Relaxed point defects in Cu3Ge (Pmmn)

Each is one defect in a periodic cell, named by the atoms that it adds and removes. Nearby atoms may have rearranged, and its site needn't be the most stable one. Unless it was free, the lattice is the bulk crystal's, which may come from another functional.

Ca in place of one Cu atom (CaCu47Ge16), relaxed in r2SCAN:
64
Lattice="8.3457 -5.2371 0 8.3457 5.2371 0 0 5.2371 9.0547" pbc="T T T"
Ge 5.216 -1.309 0.737
Ge 13.562 -1.309 0.737
Cu 9.389 1.309 0.738
Ca 9.389 -3.928 0.829
Ge 9.389 -1.151 0.823
Cu 5.089 1.309 0.756
Cu 13.688 1.309 0.756
Ge 9.389 3.77 0.823
Cu 7.256 0.066 1.494
Cu 11.522 0.066 1.494
Cu 7.256 2.553 1.494
Cu 11.522 2.553 1.494
Cu 7.225 -2.42 1.632
Cu 3.207 -0.199 1.632
Cu 3.207 2.817 1.632
Cu 7.225 5.039 1.632
Cu 5.252 0.004 3.025
Cu 9.389 0.05 3.005
Cu 13.526 0.004 3.025
Cu 5.252 2.614 3.025
Cu 9.389 2.569 3.005
Cu 13.526 2.614 3.025
Cu 9.389 -2.484 3.145
Cu 9.389 5.103 3.145
Ge 3.095 1.309 3.633
Ge 7.338 6.546 3.633
Ge 7.299 1.309 3.749
Ge 11.479 1.309 3.749
Cu 7.285 -1.27 3.825
Cu 7.285 3.889 3.825
Cu 11.493 3.889 3.825
Cu 3.148 3.967 3.825
Cu 9.389 1.309 5.235
Ge 9.389 -1.307 5.325
Cu 5.171 1.309 5.271
Cu 13.606 1.309 5.271
Ge 5.216 3.928 5.313
Ge 9.389 3.925 5.325
Ge 13.562 3.928 5.313
Cu 9.389 6.546 5.272
Cu 7.272 -0.018 6.017
Cu 7.272 2.636 6.017
Cu 11.506 2.636 6.017
Cu 3.16 5.219 6.017
Cu 3.118 2.623 6.053
Cu 7.314 5.233 6.053
Cu 11.464 5.233 6.053
Cu 7.314 7.86 6.053
Cu 9.389 -0.008 7.406
Cu 9.389 2.626 7.406
Cu 5.164 2.624 7.524
Cu 13.614 2.624 7.524
Cu 5.268 5.232 7.524
Cu 13.51 5.232 7.524
Cu 9.389 5.255 7.517
Cu 9.389 7.838 7.517
Ge 7.211 1.309 8.108
Ge 3.221 6.546 8.108
Cu 7.348 3.852 8.329
Cu 11.43 3.852 8.329
Cu 3.084 4.004 8.329
Ge 7.308 6.546 8.252
Ge 11.47 6.546 8.252
Cu 7.348 9.241 8.329
